Relaxed structures from a DFT study of gaseous Al(CH2SiMe3)Cl2; name: dichloro(trimethylsilylmethyl)aluminium

They can include metastable forms and fragments. An ion may have rearranged or come apart. Learned potentials proposed many of the starting structures.

The neutral form of Al(CH2SiMe3)Cl2 (1 Al, 4 C, 2 Cl, 11 H and 1 Si atoms, singlet), relaxed in ωB97X-D3(BJ):
19
pbc="F F F"
Al 0.3 2.042 1.429
C -0.264 -0.889 1.397
Si -0.103 -0.277 -0.38
C 1.611 -0.686 -1.003
C -1.414 -1.095 -1.432
C -0.313 1.587 -0.322
H 0.524 -0.486 2.063
H -1.242 -0.629 1.834
H -0.158 -1.984 1.447
H 1.797 -1.771 -0.972
H 1.742 -0.349 -2.043
H 2.38 -0.192 -0.388
H -1.359 -0.737 -2.472
H -1.291 -2.19 -1.443
H -2.423 -0.871 -1.051
H -1.376 1.858 -0.422
H 0.264 2.07 -1.125
Cl 2.34 2.105 1.892
Cl -1.014 2.494 2.991

The cation of Al(CH2SiMe3)Cl2 (1 Al, 4 C, 2 Cl, 11 H and 1 Si atoms, charge +1, doublet), relaxed in ωB97X-D3(BJ):
19
pbc="F F F"
Al 0.124 1.442 1.548
C -0.135 -0.729 1.454
Si -0.013 -0.244 -0.432
C 1.657 -0.693 -1.062
C -1.509 -0.988 -1.214
C -0.214 1.664 -0.569
H 0.535 -0.452 2.301
H -1.169 -0.799 1.82
H 0.231 -1.76 1.298
H 1.805 -1.783 -1.003
H 1.76 -0.394 -2.117
H 2.454 -0.201 -0.483
H -1.537 -0.749 -2.288
H -1.471 -2.085 -1.11
H -2.437 -0.624 -0.748
H -1.211 2.114 -0.673
H 0.586 2.248 -1.041
Cl 2.108 1.912 1.824
Cl -1.564 2.123 2.493

The anion of Al(CH2SiMe3)Cl2 (1 Al, 4 C, 2 Cl, 11 H and 1 Si atoms, charge -1, doublet), relaxed in ωB97X-D3(BJ):
19
pbc="F F F"
Al -1.35 -1.186 -2.324
C -0.825 1.712 0.556
Si 0.032 0.047 0.368
C 1.585 0.276 -0.661
C 0.6 -0.467 2.102
C -1.127 -1.206 -0.347
H -1.169 2.073 -0.425
H -0.141 2.463 0.987
H -1.702 1.627 1.219
H 1.333 0.661 -1.661
H 2.107 -0.684 -0.803
H 2.277 0.984 -0.172
H 1.145 -1.425 2.065
H 1.27 0.288 2.549
H -0.265 -0.598 2.774
H -2.113 -1.095 0.139
H -0.763 -2.223 -0.114
Cl 0.448 -2.152 -3.182
Cl -1.343 0.903 -3.07

The neutral form of Al(CH2SiMe3)Cl (1 Al, 4 C, 1 Cl, 11 H and 1 Si atoms, doublet), relaxed in ωB97X-D3(BJ):
18
pbc="F F F"
Al -1.811 -2.045 1.022
C -1.223 0.284 -1.311
Si 0.099 0.253 0.025
C 1.582 -0.706 -0.587
C 0.593 2.013 0.437
C -0.617 -0.593 1.543
H -2.139 0.789 -0.96
H -0.874 0.82 -2.208
H -1.495 -0.736 -1.634
H 1.309 -1.746 -0.822
H 2.379 -0.727 0.172
H 1.996 -0.247 -1.499
H 1.353 2.033 1.234
H 1.014 2.522 -0.445
H -0.274 2.598 0.784
H 0.199 -1.011 2.16
H -1.17 0.136 2.158
Cl -0.921 -3.638 -0.069

The cation of Al(CH2SiMe3)Cl (1 Al, 4 C, 1 Cl, 11 H and 1 Si atoms, charge +1, singlet), relaxed in ωB97X-D3(BJ):
18
pbc="F F F"
Al 1.241 1.733 -0.539
C 1.567 -0.217 0.196
Si -0.448 -0.147 0.019
C -1.062 -0.386 1.743
C -0.841 -1.47 -1.206
C -0.643 1.601 -0.637
H 2.243 -0.305 -0.684
H 2.118 0.311 1.006
H 1.55 -1.252 0.572
H -2.163 -0.333 1.744
H -0.693 0.393 2.427
H -0.773 -1.369 2.147
H -0.549 -2.466 -0.839
H -0.348 -1.298 -2.176
H -1.929 -1.483 -1.385
H -1.066 1.664 -1.651
H -1.196 2.281 0.028
Cl 2.993 2.745 -0.766

The anion of Al(CH2SiMe3)Cl (1 Al, 4 C, 1 Cl, 11 H and 1 Si atoms, charge -1, singlet), relaxed in ωB97X-D3(BJ):
18
pbc="F F F"
Al -2.111 -1.987 1.199
C -1.191 0.271 -1.337
Si 0.067 0.193 0.067
C 1.603 -0.674 -0.589
C 0.556 1.993 0.414
C -0.612 -0.646 1.563
H -2.116 0.775 -1.012
H -0.789 0.82 -2.207
H -1.461 -0.746 -1.665
H 1.366 -1.727 -0.808
H 2.412 -0.654 0.16
H 1.974 -0.192 -1.51
H 1.332 2.043 1.197
H 0.948 2.49 -0.491
H -0.314 2.571 0.769
H 0.199 -1.205 2.068
H -1.013 0.095 2.278
Cl -0.848 -3.423 -0.094
